Relaxed crystal structures

InGa7O12 (P-1), relaxed in r2SCAN:
{"group": "P-1", "cell": {"a": 7.648, "b": 7.747, "c": 8.508, "alpha": 72.23, "beta": 75.52, "gamma": 67.08}, "sites": [["In", "2i", 0.0227, 0.2895, 0.2882], ["Ga", "2i", 0.0923, 0.0959, 0.7071], ["Ga", "2i", 0.1645, 0.6662, 0.0469], ["Ga", "2i", 0.2274, 0.4593, 0.4589], ["Ga", "2i", 0.2801, 0.0402, 0.0355], ["Ga", "2i", 0.3498, 0.8414, 0.4509], ["Ga", "2i", 0.4175, 0.4071, 0.7948], ["Ga", "2i", 0.4774, 0.2107, 0.2099], ["O", "2i", 0.0352, 0.3173, 0.536], ["O", "2i", 0.0561, 0.2724, 0.0384], ["O", "2i", 0.1259, 0.8711, 0.1334], ["O", "2i", 0.1369, 0.8988, 0.6093], ["O", "2i", 0.2163, 0.4606, 0.6877], ["O", "2i", 0.2259, 0.4456, 0.2201], ["O", "2i", 0.3023, 0.0197, 0.8104], ["O", "2i", 0.3021, 0.0537, 0.2687], ["O", "2i", 0.3708, 0.6182, 0.8786], ["O", "2i", 0.3724, 0.6361, 0.3702], ["O", "2i", 0.4452, 0.2248, 0.4411], ["O", "2i", 0.4649, 0.1912, 0.973]]}

In6WO12 (R-3), relaxed in r2SCANh:
{"group": "R-3", "cell": {"a": 9.487, "c": 8.92}, "sites": [["In", "18f", 0.0328, 0.249, 0.6441], ["W", "3a", 0, 0, 0], ["O", "18f", 0.0164, 0.1764, 0.8813], ["O", "18f", 0.0191, 0.2185, 0.3944]]}

Ba4InSbO8 (Cmmm), relaxed in r2SCAN:
{"group": "Cmmm", "cell": {"a": 5.903, "b": 13.291, "c": 5.919}, "sites": [["Ba", "4i", 0, 0.3538, 0], ["Ba", "4j", 0, 0.1457, 0.5], ["In", "2a", 0, 0, 0], ["Sb", "2c", 0.5, 0, 0.5], ["O", "4i", 0, 0.1598, 0], ["O", "4j", 0, 0.348, 0.5], ["O", "8o", 0.2608, 0, 0.2641]]}

BiInTeO6 (P-31c), relaxed in r2SCAN:
{"group": "P-31c", "cell": {"a": 5.42, "c": 9.764}, "sites": [["Bi", "2b", 0, 0, 0], ["In", "2c", "1/3", "2/3", 0.25], ["Te", "2d", "2/3", "1/3", 0.25], ["O", "12i", 0.0312, 0.378, 0.6386]]}
